Relaxed crystal structures

ZnWN2 (P63/mmc), relaxed in r2SCAN:
{"group": "P6_3/mmc", "cell": {"a": 2.904, "c": 10.768}, "sites": [["Zn", "2a", 0, 0, 0], ["W", "2c", "1/3", "2/3", 0.25], ["N", "4f", "1/3", "2/3", 0.6294]]}
